Relaxed surfaces of TaAuBe (Cmcm)

Miller indices refer to the conventional cell with roughly a = 3.5 Å, b = 14.6 Å, c = 3.4 Å. A slab's termination, or an adsorbate's site, needn't be the most stable one. Unless it was free, the lattice is the bulk crystal's, which may come from another functional.

A (100) slab (10 Au, 10 Be and 10 Ta atoms), relaxed in r2SCAN:
30
Lattice="3.4072 0 0 0 14.4813 0 0 0 21.7594" pbc="T T F"
Au 0.852 4.372 7.542
Be 0.852 6.65 7.482
Be 2.555 7.831 7.482
Au 2.555 10.109 7.542
Ta 0.852 1.119 7.604
Ta 2.555 13.362 7.604
Au 2.555 2.87 9.109
Ta 2.555 5.95 9.112
Ta 0.852 8.531 9.112
Au 0.852 11.611 9.109
Be 2.555 0.542 9.287
Be 0.852 13.939 9.287
Ta 0.852 1.402 10.88
Au 0.852 4.348 10.88
Be 0.852 6.689 10.88
Be 2.555 7.792 10.88
Au 2.555 10.134 10.88
Ta 2.555 13.079 10.88
Be 2.555 0.542 12.472
Be 0.852 13.939 12.472
Au 2.555 2.87 12.65
Ta 2.555 5.95 12.647
Ta 0.852 8.531 12.647
Au 0.852 11.611 12.65
Ta 0.852 1.119 14.155
Au 0.852 4.372 14.217
Au 2.555 10.109 14.217
Ta 2.555 13.362 14.155
Be 0.852 6.65 14.277
Be 2.555 7.831 14.277

A (100) slab with H added as an adsorbate (20 Au, 20 Be, 1 H and 20 Ta atoms), relaxed in r2SCAN with the first 36 atoms held:
61
Lattice="6.8143 0 0 0 14.4813 0 0 0 21.7594" pbc="T T F"
Be 0.852 6.65 6.232
Be 4.259 6.65 6.232
Be 2.555 7.831 6.232
Be 5.963 7.831 6.232
Au 0.852 4.372 6.292
Au 4.259 4.372 6.292
Au 2.555 10.109 6.292
Au 5.963 10.109 6.292
Ta 0.852 1.119 6.354
Ta 4.259 1.119 6.354
Ta 2.555 13.362 6.354
Ta 5.963 13.362 6.354
Au 2.555 2.87 7.859
Au 5.963 2.87 7.859
Ta 2.555 5.95 7.862
Ta 5.963 5.95 7.862
Ta 0.852 8.531 7.862
Ta 4.259 8.531 7.862
Au 0.852 11.611 7.859
Au 4.259 11.611 7.859
Be 2.555 0.542 8.037
Be 5.963 0.542 8.037
Be 0.852 13.939 8.037
Be 4.259 13.939 8.037
Ta 0.852 1.402 9.63
Ta 4.259 1.402 9.63
Au 0.852 4.348 9.63
Au 4.259 4.348 9.63
Be 0.852 6.689 9.63
Be 4.259 6.689 9.63
Be 2.555 7.792 9.63
Be 5.963 7.792 9.63
Au 2.555 10.134 9.63
Au 5.963 10.134 9.63
Ta 2.555 13.079 9.63
Ta 5.963 13.079 9.63
Be 5.963 0.528 11.192
Be 2.555 0.554 11.223
Be 0.854 13.939 11.215
Be 4.257 13.939 11.215
Au 2.555 2.863 11.403
Au 5.963 2.87 11.397
Ta 5.963 5.941 11.4
Ta 2.555 5.952 11.393
Ta 0.855 8.537 11.397
Ta 4.256 8.537 11.397
Au 0.853 11.612 11.4
Au 4.258 11.612 11.4
Ta 0.798 1.118 12.898
Ta 4.313 1.118 12.898
Ta 2.555 13.363 12.895
Ta 5.963 13.362 12.893
Au 0.855 4.371 12.97
Au 4.256 4.371 12.97
Be 0.854 6.65 13.019
Be 4.256 6.65 13.019
Be 2.555 7.838 13.021
Be 5.963 7.829 13.018
Au 2.555 10.12 12.969
Au 5.963 10.108 12.967
H 2.555 0.545 13.932

A (100) slab with H added as an adsorbate (20 Au, 20 Be, 1 H and 20 Ta atoms), relaxed in r2SCAN with the first 36 atoms held:
61
Lattice="6.8143 0 0 0 14.4813 0 0 0 21.7594" pbc="T T F"
Be 0.852 6.65 6.232
Be 4.259 6.65 6.232
Be 2.555 7.831 6.232
Be 5.963 7.831 6.232
Au 0.852 4.372 6.292
Au 4.259 4.372 6.292
Au 2.555 10.109 6.292
Au 5.963 10.109 6.292
Ta 0.852 1.119 6.354
Ta 4.259 1.119 6.354
Ta 2.555 13.362 6.354
Ta 5.963 13.362 6.354
Au 2.555 2.87 7.859
Au 5.963 2.87 7.859
Ta 2.555 5.95 7.862
Ta 5.963 5.95 7.862
Ta 0.852 8.531 7.862
Ta 4.259 8.531 7.862
Au 0.852 11.611 7.859
Au 4.259 11.611 7.859
Be 2.555 0.542 8.037
Be 5.963 0.542 8.037
Be 0.852 13.939 8.037
Be 4.259 13.939 8.037
Ta 0.852 1.402 9.63
Ta 4.259 1.402 9.63
Au 0.852 4.348 9.63
Au 4.259 4.348 9.63
Be 0.852 6.689 9.63
Be 4.259 6.689 9.63
Be 2.555 7.792 9.63
Be 5.963 7.792 9.63
Au 2.555 10.134 9.63
Au 5.963 10.134 9.63
Ta 2.555 13.079 9.63
Ta 5.963 13.079 9.63
Be 5.971 0.528 11.189
Be 2.553 0.559 11.246
Be 0.854 13.922 11.246
Be 4.251 13.954 11.189
Au 2.551 2.863 11.413
Au 5.962 2.88 11.382
Ta 5.961 5.943 11.399
Ta 2.555 5.952 11.397
Ta 0.853 8.53 11.397
Ta 4.261 8.539 11.399
Au 0.856 11.618 11.413
Au 4.26 11.602 11.382
Ta 0.793 1.114 12.912
Ta 4.337 1.132 12.879
Ta 5.884 13.349 12.879
Ta 2.614 13.367 12.912
Au 0.846 4.366 12.968
Au 4.26 4.369 12.969
Be 0.854 6.646 13.022
Be 4.257 6.649 13.021
Be 2.554 7.835 13.022
Be 5.964 7.832 13.021
Au 2.561 10.115 12.968
Au 5.962 10.112 12.969
H 1.704 0 14.176
